Relaxed structures: Pbca ZnSb(001) on Fm-3m MgO(100)

2 cells of ZnSb(001) on 10 of MgO(100), with [100] along [011]; the film is strained by −3.8% and −4.5% in the plane and +3.3% along its normal. The learned potential PET-MAD placed the film on the substrate, for up to three pairs of terminations. DFT then relaxed up to 6 Å on each side of the interface, with the rest of the substrate held and the rest of the film rigid, and the same atoms of each slab alone.

The interface (90 Mg, 90 O, 48 Sb and 48 Zn atoms), relaxed in r2SCAN+rVV10:
276
Lattice="5.9181 0 0 0 14.7953 0 0 0 57.6" pbc="T T F"
Mg 2.956 0 7.299
Mg 5.915 0 7.299
O 1.477 1.479 7.284
O 4.436 1.479 7.284
Mg 2.956 2.959 7.299
Mg 5.915 2.959 7.299
O 1.477 4.438 7.284
O 4.436 4.438 7.284
Mg 2.956 5.918 7.299
Mg 5.915 5.918 7.299
O 1.477 7.398 7.284
O 4.436 7.398 7.284
Mg 2.956 8.877 7.299
Mg 5.915 8.877 7.299
O 1.477 10.357 7.284
O 4.436 10.357 7.284
Mg 2.956 11.836 7.299
Mg 5.915 11.836 7.299
O 1.477 13.316 7.284
O 4.436 13.316 7.284
O 2.956 -0.001 9.406
O 5.915 -0.001 9.406
Mg 1.477 1.479 9.388
Mg 4.436 1.479 9.388
O 2.956 2.958 9.406
O 5.915 2.958 9.406
Mg 1.477 4.438 9.388
Mg 4.436 4.438 9.388
O 2.956 5.918 9.406
O 5.915 5.918 9.406
Mg 1.477 7.398 9.388
Mg 4.436 7.398 9.388
O 2.956 8.877 9.406
O 5.915 8.877 9.406
Mg 1.477 10.357 9.388
Mg 4.436 10.357 9.388
O 2.956 11.836 9.406
O 5.915 11.836 9.406
Mg 1.477 13.316 9.388
Mg 4.436 13.316 9.388
Mg 2.957 0 11.482
Mg 5.916 0 11.482
O 1.478 1.479 11.5
O 4.437 1.479 11.5
Mg 2.957 2.959 11.482
Mg 5.916 2.959 11.482
O 1.478 4.438 11.5
O 4.437 4.438 11.5
Mg 2.957 5.918 11.482
Mg 5.916 5.918 11.482
O 1.478 7.397 11.5
O 4.437 7.397 11.5
Mg 2.957 8.877 11.482
Mg 5.916 8.877 11.482
O 1.478 10.356 11.5
O 4.437 10.356 11.5
Mg 2.957 11.836 11.482
Mg 5.916 11.836 11.482
O 1.478 13.315 11.5
O 4.437 13.315 11.5
O 0 0 13.582
O 2.959 0 13.582
Mg 1.48 1.479 13.582
Mg 4.439 1.479 13.582
O 0 2.959 13.582
O 2.959 2.959 13.582
Mg 1.48 4.439 13.582
Mg 4.439 4.439 13.582
O 0 5.918 13.582
O 2.959 5.918 13.582
Mg 1.48 7.398 13.582
Mg 4.439 7.398 13.582
O 0 8.877 13.582
O 2.959 8.877 13.582
Mg 1.48 10.357 13.582
Mg 4.439 10.357 13.582
O 0 11.836 13.582
O 2.959 11.836 13.582
Mg 1.48 13.316 13.582
Mg 4.439 13.316 13.582
Mg 0 0 15.675
Mg 2.959 0 15.675
O 1.48 1.479 15.675
O 4.439 1.479 15.675
Mg 0 2.959 15.675
Mg 2.959 2.959 15.675
O 1.48 4.439 15.675
O 4.439 4.439 15.675
Mg 0 5.918 15.675
Mg 2.959 5.918 15.675
O 1.48 7.398 15.675
O 4.439 7.398 15.675
Mg 0 8.877 15.675
Mg 2.959 8.877 15.675
O 1.48 10.357 15.675
O 4.439 10.357 15.675
Mg 0 11.836 15.675
Mg 2.959 11.836 15.675
O 1.48 13.316 15.675
O 4.439 13.316 15.675
O 0 0 17.767
O 2.959 0 17.767
Mg 1.48 1.479 17.767
Mg 4.439 1.479 17.767
O 0 2.959 17.767
O 2.959 2.959 17.767
Mg 1.48 4.439 17.767
Mg 4.439 4.439 17.767
O 0 5.918 17.767
O 2.959 5.918 17.767
Mg 1.48 7.398 17.767
Mg 4.439 7.398 17.767
O 0 8.877 17.767
O 2.959 8.877 17.767
Mg 1.48 10.357 17.767
Mg 4.439 10.357 17.767
O 0 11.836 17.767
O 2.959 11.836 17.767
Mg 1.48 13.316 17.767
Mg 4.439 13.316 17.767
Mg 2.959 -0.001 19.866
Mg 5.917 0 19.867
O 1.479 1.48 19.866
O 4.438 1.48 19.865
Mg 2.959 2.96 19.867
Mg 5.917 2.96 19.868
O 1.479 4.439 19.868
O 4.438 4.439 19.867
Mg -0.001 5.919 19.869
Mg 2.959 5.919 19.87
O 1.479 7.397 19.869
O 4.438 7.397 19.868
Mg 0 8.877 19.87
Mg 2.959 8.877 19.869
O 1.479 10.356 19.867
O 4.438 10.356 19.867
Mg 2.959 11.835 19.869
Mg 5.917 11.835 19.867
O 1.479 13.316 19.866
O 4.438 13.316 19.865
O 2.962 0 21.961
O 5.915 0.002 21.962
Mg 1.479 1.478 21.968
Mg 4.438 1.479 21.969
O 2.96 2.96 21.964
O 5.916 2.958 21.966
Mg 1.478 4.438 21.972
Mg 4.438 4.44 21.974
O 2.959 5.916 21.971
O 5.917 5.918 21.967
Mg 1.479 7.399 21.976
Mg 4.438 7.399 21.977
O 2.959 8.877 21.966
O 5.917 8.877 21.969
Mg 1.479 10.357 21.974
Mg 4.438 10.356 21.975
O 2.961 11.837 21.965
O 5.915 11.836 21.962
Mg 1.479 13.315 21.969
Mg 4.438 13.314 21.97
Mg 2.96 14.789 24.049
O 1.488 1.478 24.073
O 4.433 1.479 24.093
Mg 2.962 2.957 24.051
Mg 5.913 2.954 24.062
O 1.471 4.43 24.085
O 4.441 4.437 24.096
Mg 2.962 5.923 24.074
Mg 5.915 5.922 24.053
O 1.483 7.394 24.086
O 4.437 7.397 24.094
Mg 2.959 8.881 24.054
Mg 5.915 8.884 24.076
O 1.48 10.362 24.078
O 4.436 10.358 24.093
Mg 2.96 11.837 24.067
Mg 5.917 11.835 24.051
O 1.473 13.323 24.067
O 4.441 13.317 24.094
Mg 5.914 14.791 24.053
Sb 0.624 1.136 27.201
Sb 2.252 4.812 27.176
Sb 0.625 8.45 27.225
Sb 2.201 12.164 27.241
Zn 2.801 2.459 27.936
Zn 0.079 13.569 27.948
Zn 0.083 6.11 28.002
Zn 2.732 9.828 28.036
Sb 4.992 2.12 29.333
Sb 3.78 5.792 29.335
Sb 4.982 9.506 29.31
Sb 3.779 13.232 29.303
Zn 2.239 0.517 29.433
Zn 0.577 11.598 29.45
Zn 0.653 4.176 29.469
Zn 2.228 7.858 29.487
Zn 5.547 0.668 31.433
Zn 3.216 4.363 31.44
Zn 5.543 8.085 31.425
Zn 3.23 11.786 31.418
Sb 2.048 2.043 31.618
Sb 0.8 5.759 31.618
Sb 2.053 9.459 31.62
Sb 0.798 13.143 31.613
Sb 3.741 0.77 33.437
Sb 5.029 4.473 33.437
Sb 3.741 8.168 33.437
Sb 5.029 11.87 33.437
Zn 0.216 2.131 33.562
Zn 2.629 5.828 33.559
Zn 0.216 9.529 33.562
Zn 2.629 13.226 33.559
Zn 3.172 2.13 35.632
Zn 5.59 5.829 35.638
Zn 3.172 9.528 35.632
Zn 5.59 13.226 35.638
Sb 0.778 0.773 35.761
Sb 2.07 4.473 35.759
Sb 0.778 8.171 35.761
Sb 2.07 11.871 35.759
Sb 5.023 1.992 37.62
Sb 3.739 5.69 37.62
Sb 5.023 9.39 37.62
Sb 3.739 13.088 37.62
Zn 2.627 0.632 37.745
Zn 0.223 4.328 37.744
Zn 2.627 8.03 37.745
Zn 0.223 11.726 37.744
Zn 5.588 0.631 39.814
Zn 3.182 4.328 39.817
Zn 5.588 8.028 39.814
Zn 3.182 11.725 39.817
Sb 2.067 1.989 39.945
Sb 0.78 5.688 39.941
Sb 2.067 9.386 39.945
Sb 0.78 13.085 39.941
Sb 3.741 0.77 41.804
Sb 5.029 4.473 41.804
Sb 3.741 8.168 41.804
Sb 5.029 11.87 41.804
Zn 0.216 2.131 41.929
Zn 2.629 5.828 41.926
Zn 0.216 9.529 41.929
Zn 2.629 13.226 41.926
Zn 3.172 2.13 43.998
Zn 5.59 5.829 44.005
Zn 3.172 9.528 43.998
Zn 5.59 13.226 44.005
Sb 0.778 0.773 44.128
Sb 2.07 4.473 44.126
Sb 0.778 8.171 44.128
Sb 2.07 11.871 44.126
Sb 4.997 2.027 45.958
Sb 3.765 5.726 45.961
Sb 4.997 9.425 45.958
Sb 3.765 13.124 45.961
Zn 2.584 0.651 46.131
Zn 0.263 4.345 46.125
Zn 2.584 8.049 46.131
Zn 0.263 11.743 46.125
Zn 5.247 0.486 48.103
Zn 3.529 4.181 48.107
Zn 5.247 7.883 48.103
Zn 3.529 11.579 48.107
Sb 2.067 2.07 48.283
Sb 0.778 5.761 48.277
Sb 2.067 9.467 48.283
Sb 0.778 13.158 48.277
Zn 5.743 2.487 49.524
Zn 3.02 6.187 49.517
Zn 5.743 9.885 49.524
Zn 3.02 13.585 49.517
Sb 3.68 1.067 50.368
Sb 5.088 4.771 50.368
Sb 3.68 8.465 50.368
Sb 5.088 12.169 50.368

The strained slab of Pbca ZnSb(001) alone (48 Sb and 48 Zn atoms), relaxed in r2SCAN+rVV10:
96
Lattice="5.9181 0 0 0 14.7953 0 0 0 38.4" pbc="T T F"
Sb 0.639 1.1 7.628
Sb 2.188 4.8 7.628
Sb 0.639 8.498 7.628
Sb 2.188 12.197 7.628
Zn 2.739 2.484 8.451
Zn 0.087 6.182 8.452
Zn 2.739 9.882 8.451
Zn 0.087 13.58 8.452
Sb 4.989 2.124 9.723
Sb 3.756 5.823 9.724
Sb 4.988 9.522 9.723
Sb 3.756 13.22 9.724
Zn 2.232 0.506 9.879
Zn 0.595 4.204 9.877
Zn 2.232 7.904 9.879
Zn 0.595 11.602 9.877
Zn 5.536 0.701 11.846
Zn 3.21 4.398 11.848
Zn 5.536 8.098 11.846
Zn 3.21 11.795 11.848
Sb 2.039 2.075 12.034
Sb 0.788 5.775 12.031
Sb 2.038 9.473 12.034
Sb 0.788 13.172 12.031
Sb 3.73 0.802 13.855
Sb 5.018 4.505 13.855
Sb 3.73 8.2 13.855
Sb 5.018 11.902 13.855
Zn 0.205 2.163 13.98
Zn 2.618 5.86 13.978
Zn 0.205 9.56 13.98
Zn 2.618 13.258 13.978
Zn 3.161 2.162 16.05
Zn 3.161 9.56 16.05
Zn 5.579 5.861 16.056
Zn 5.579 13.258 16.056
Sb 0.767 0.805 16.18
Sb 2.059 4.505 16.177
Sb 0.767 8.203 16.18
Sb 2.059 11.902 16.177
Sb 5.013 2.024 18.039
Sb 3.728 5.722 18.038
Sb 5.013 9.421 18.039
Sb 3.728 13.119 18.038
Zn 2.616 0.664 18.163
Zn 0.212 4.36 18.162
Zn 2.616 8.061 18.163
Zn 0.212 11.758 18.162
Zn 5.577 0.662 20.232
Zn 3.171 4.359 20.236
Zn 5.577 8.06 20.232
Zn 3.171 11.757 20.236
Sb 2.056 2.021 20.363
Sb 0.769 5.719 20.36
Sb 2.056 9.418 20.363
Sb 0.769 13.117 20.36
Sb 3.73 0.802 22.222
Sb 5.018 4.505 22.222
Sb 3.73 8.2 22.222
Sb 5.018 11.902 22.222
Zn 0.205 2.163 22.347
Zn 2.618 5.86 22.345
Zn 0.205 9.56 22.347
Zn 2.618 13.258 22.345
Zn 3.161 2.162 24.417
Zn 5.579 5.861 24.423
Zn 3.161 9.56 24.417
Zn 5.579 13.258 24.423
Sb 0.767 0.805 24.546
Sb 2.059 4.505 24.544
Sb 0.767 8.203 24.546
Sb 2.059 11.902 24.544
Sb 4.986 2.059 26.376
Sb 3.754 5.758 26.379
Sb 4.986 9.456 26.376
Sb 3.754 13.156 26.379
Zn 2.573 0.683 26.55
Zn 0.252 4.377 26.543
Zn 2.573 8.081 26.55
Zn 0.252 11.775 26.543
Zn 5.236 0.518 28.522
Zn 3.518 4.213 28.526
Zn 5.236 7.915 28.522
Zn 3.518 11.611 28.526
Sb 2.056 2.102 28.701
Sb 0.767 5.792 28.695
Sb 2.056 9.499 28.701
Sb 0.767 13.19 28.695
Zn 5.732 2.519 29.942
Zn 3.009 6.219 29.935
Zn 5.732 9.916 29.942
Zn 3.009 13.617 29.935
Sb 3.669 1.099 30.787
Sb 5.077 4.803 30.787
Sb 3.669 8.497 30.787
Sb 5.077 12.201 30.787
